Relaxed structures from a DFT study of these cases:
- an inhibitor layer of imidazole (bound by imidazole + OH* → C3H3N2* + H2O) on amorphous HfO2 with 6.7 OH per nm²
- a full inhibitor layer of imidazole (bound by imidazole + OH* → C3H3N2* + H2O) on amorphous HfO2 with 6.7 OH per nm²

They can include metastable forms and reference structures, such as a clean host or a free molecule. Learned potentials proposed many of the starting structures, and made any amorphous part.

A slab (C9H20Hf28N6O60), relaxed in r2SCAN+rVV10 with the first 49 atoms held:
123
Lattice="11.0452 0 0 -0.3012 10.8186 0 0 0 30" pbc="T T F"
H 3.936 6.808 6
O 4.147 7.473 6.655
H 0.503 1.544 7.021
H 2.618 3.776 7.005
O 1.034 0.885 7.479
O 1.971 3.436 7.627
H 6.892 8.544 7.691
O 1.544 9.102 7.87
O 9.528 8.735 8.066
Hf 3.057 7.979 8.209
H 4.377 10.627 8.22
O 2.018 6.307 8.3
O 4.565 9.685 8.312
O 6.901 8.257 8.61
Hf -0.088 9.996 8.559
O 10.165 4.413 8.75
Hf 2.333 1.742 8.914
O 4.261 1.958 8.916
Hf 1.026 4.792 8.981
H 6.879 6.044 8.958
O 9.872 0.572 9.287
O 6.962 5.309 9.578
O 7.571 2.533 9.751
Hf 8.725 8.243 9.782
O 1.72 0.124 9.932
Hf 5.617 9.168 10.042
O 1.548 3.061 10.13
Hf 8.717 4.309 10.109
O 3.958 7.954 10.117
Hf 5.618 2.347 10.356
O 9.403 6.454 10.389
O 10.53 9.066 10.431
O 5.564 0.263 10.567
Hf 8.797 1.012 10.78
O 7.66 9.826 10.836
O 0.983 5.385 10.872
O 5.046 4.194 10.951
O 6.887 7.56 10.973
O 9.74 2.813 11.216
Hf 6.206 5.764 11.69
O 1.466 8.172 11.661
Hf 0.733 10.249 11.7
Hf -0.152 6.857 11.828
Hf 0.517 3.438 11.92
O 7.726 4.499 11.956
O 4.279 2.079 12.061
O 6.846 1.814 12.203
Hf 3.387 7.977 12.179
O 5.192 9.052 12.168
O 9.931 0.166 12.276
O 0.97 1.461 12.336
O 4.185 6.125 12.327
O 10.281 5.026 12.566
O 2.79 10.191 12.571
Hf 5.15 0.305 12.657
Hf 4.046 4.013 12.829
O 9.402 8.101 12.806
Hf 7.382 8.692 12.757
O 2.089 3.86 13.115
O 6.777 6.867 13.455
O 6.686 10.448 13.525
Hf 7.487 3.135 13.575
O 5.818 4.315 13.642
O 0.438 9.903 13.715
O 0.416 6.847 13.881
Hf 10.762 1.05 13.978
O -0.07 3.138 14.181
O 8.849 1.734 14.317
O 3.046 8.125 14.254
Hf 10.299 5.152 14.543
O 4.438 0.07 14.598
Hf 2.226 10.059 14.74
O 8.324 4.714 14.798
Hf 10.181 8.591 14.754
H 5.78 5.028 14.943
O 3.254 5.196 14.853
O 7.911 8.711 14.894
O 6.503 1.895 14.965
O 1.564 1.207 15.062
O 3.897 2.859 15.077
Hf 1.863 3.275 15.083
Hf 7.901 0.139 15.179
Hf 7.552 6.598 15.328
Hf 2.003 6.788 15.429
O 9.61 10.505 15.375
O 9.558 6.805 15.579
O 0.804 5.011 15.781
O 0.989 8.617 15.82
O 5.863 5.49 15.868
Hf 4.926 1.422 16.023
Hf 4.091 4.794 16.7
O 6.593 0.188 16.794
H 4.24 9.041 16.913
N 3.005 10.781 16.975
O 3.009 6.391 17.091
O 2.377 3.563 17.158
N 7.522 7.288 17.433
H 5.447 7.731 17.443
O 4.999 2.91 17.518
H 1.683 4.153 17.482
C 3.509 9.599 17.476
H 6.304 10.357 17.553
H 1.823 1.262 17.837
C 6.433 7.999 17.791
C 2.397 0.36 17.951
H 9.586 7.579 17.972
C 8.569 7.921 18.075
H 4.898 2.782 18.464
N 6.685 9.031 18.591
N 3.016 9.243 18.641
N 4.903 5.406 18.791
C 8.049 8.973 18.782
C 2.124 10.245 18.947
H 6.704 4.253 19.01
H 3.562 7.035 19.198
C 6.094 5.053 19.395
H 8.563 9.692 19.401
C 4.43 6.448 19.464
H 1.551 10.225 19.861
C 6.334 5.894 20.438
N 5.263 6.755 20.468
H 5.179 7.584 21.032
H 7.158 5.972 21.124
